Relaxed structures: SrY2Se4

Superlattices of SrY2Se4 and SrY2S4 were built with (010) interfaces. Each has n planes of Se and then n of S, and n was varied. Indices refer to the conventional cell of the ordered crystal (P2/m). Each stands free: its atoms and lattice relaxed, so the two kinds of layer share one in-plane lattice. The two pure crystals are given unstrained, in the same structure.

SrY2Se2S2 (P2/m), 1 + 1 superlattice, relaxed in PBEsol (VASP):
{"group": "P2/m", "cell": {"a": 6.812, "b": 4.078, "c": 7.274, "beta": 104.42}, "sites": [["S", "2m", 0.2196, 0, 0.7009], ["Se", "2n", 0.2752, 0.5, 0.2612], ["Sr", "1a", 0, 0, 0], ["Y", "1f", 0, 0.5, 0.5], ["Y", "1g", 0.5, 0, 0.5]]}

SrY2Se2S2 (P2/m), 1 + 1 superlattice, relaxed in r2SCAN (VASP):
{"group": "P2/m", "cell": {"a": 6.902, "b": 4.131, "c": 7.345, "beta": 104.46}, "sites": [["S", "2m", 0.219, 0, 0.6995], ["Se", "2n", 0.274, 0.5, 0.2626], ["Sr", "1a", 0, 0, 0], ["Y", "1f", 0, 0.5, 0.5], ["Y", "1g", 0.5, 0, 0.5]]}

SrY2Se2S2 (P2), 2 + 2 superlattice, relaxed in PBEsol (VASP):
{"group": "P2", "cell": {"a": 6.84, "b": 8.118, "c": 7.349, "beta": 107.67}, "sites": [["S", "2e", 0.2324, 0.0008, 0.7082], ["S", "2e", 0.2594, 0.2489, 0.2802], ["Se", "2e", 0.2425, 0.4993, 0.7254], ["Se", "2e", 0.2659, 0.751, 0.2666], ["Sr", "1a", 0, 0.0068, 0], ["Sr", "1a", 0, 0.4932, 0], ["Y", "1b", 0, 0.2439, 0.5], ["Y", "1b", 0, 0.7566, 0.5], ["Y", "1d", 0.5, 0.0071, 0.5], ["Y", "1d", 0.5, 0.4924, 0.5]]}

SrY2Se2S2 (P2), 2 + 2 superlattice, relaxed in r2SCAN (VASP):
{"group": "P2", "cell": {"a": 6.932, "b": 8.225, "c": 7.416, "beta": 107.67}, "sites": [["S", "2e", 0.2312, 0.001, 0.7066], ["S", "2e", 0.2591, 0.2488, 0.2812], ["Se", "2e", 0.2411, 0.4991, 0.7236], ["Se", "2e", 0.2649, 0.7511, 0.2678], ["Sr", "1a", 0, 0.0065, 0], ["Sr", "1a", 0, 0.4935, 0], ["Y", "1b", 0, 0.2439, 0.5], ["Y", "1b", 0, 0.7566, 0.5], ["Y", "1d", 0.5, 0.0069, 0.5], ["Y", "1d", 0.5, 0.4926, 0.5]]}

SrY2Se2S2 (P2/m), 3 + 3 superlattice, relaxed in HSE06 (VASP):
{"group": "P2/m", "cell": {"a": 6.901, "b": 12.337, "c": 7.398, "beta": 106.56}, "sites": [["S", "2m", 0.2617, 0, 0.2795], ["S", "4o", 0.2272, 0.1635, 0.7043], ["Se", "2n", 0.2341, 0.5, 0.7173], ["Se", "4o", 0.2681, 0.3297, 0.2676], ["Sr", "1b", 0, 0.5, 0], ["Sr", "2i", 0, 0.1615, 0], ["Y", "1c", 0, 0, 0.5], ["Y", "1h", 0.5, 0.5, 0.5], ["Y", "2k", 0, 0.3266, 0.5], ["Y", "2l", 0.5, 0.1602, 0.5]]}

SrY2Se2S2 (P2/m), 3 + 3 superlattice, relaxed in PBEsol (VASP):
{"group": "P2/m", "cell": {"a": 6.831, "b": 12.207, "c": 7.325, "beta": 106.69}, "sites": [["S", "2m", 0.2618, 0, 0.2777], ["S", "4o", 0.229, 0.1637, 0.707], ["Se", "2n", 0.2363, 0.5, 0.7203], ["Se", "4o", 0.2689, 0.3297, 0.2656], ["Sr", "1b", 0, 0.5, 0], ["Sr", "2i", 0, 0.1611, 0], ["Y", "1c", 0, 0, 0.5], ["Y", "1h", 0.5, 0.5, 0.5], ["Y", "2k", 0, 0.3268, 0.5], ["Y", "2l", 0.5, 0.1602, 0.5]]}

SrY2Se2S2 (P2/m), 3 + 3 superlattice, relaxed in r2SCAN (VASP):
{"group": "P2/m", "cell": {"a": 6.923, "b": 12.366, "c": 7.395, "beta": 106.67}, "sites": [["S", "2m", 0.2616, 0, 0.2787], ["S", "4o", 0.2279, 0.1635, 0.7054], ["Se", "2n", 0.2349, 0.5, 0.7183], ["Se", "4o", 0.2678, 0.3297, 0.2668], ["Sr", "1b", 0, 0.5, 0], ["Sr", "2i", 0, 0.1612, 0], ["Y", "1c", 0, 0, 0.5], ["Y", "1h", 0.5, 0.5, 0.5], ["Y", "2k", 0, 0.3267, 0.5], ["Y", "2l", 0.5, 0.1604, 0.5]]}
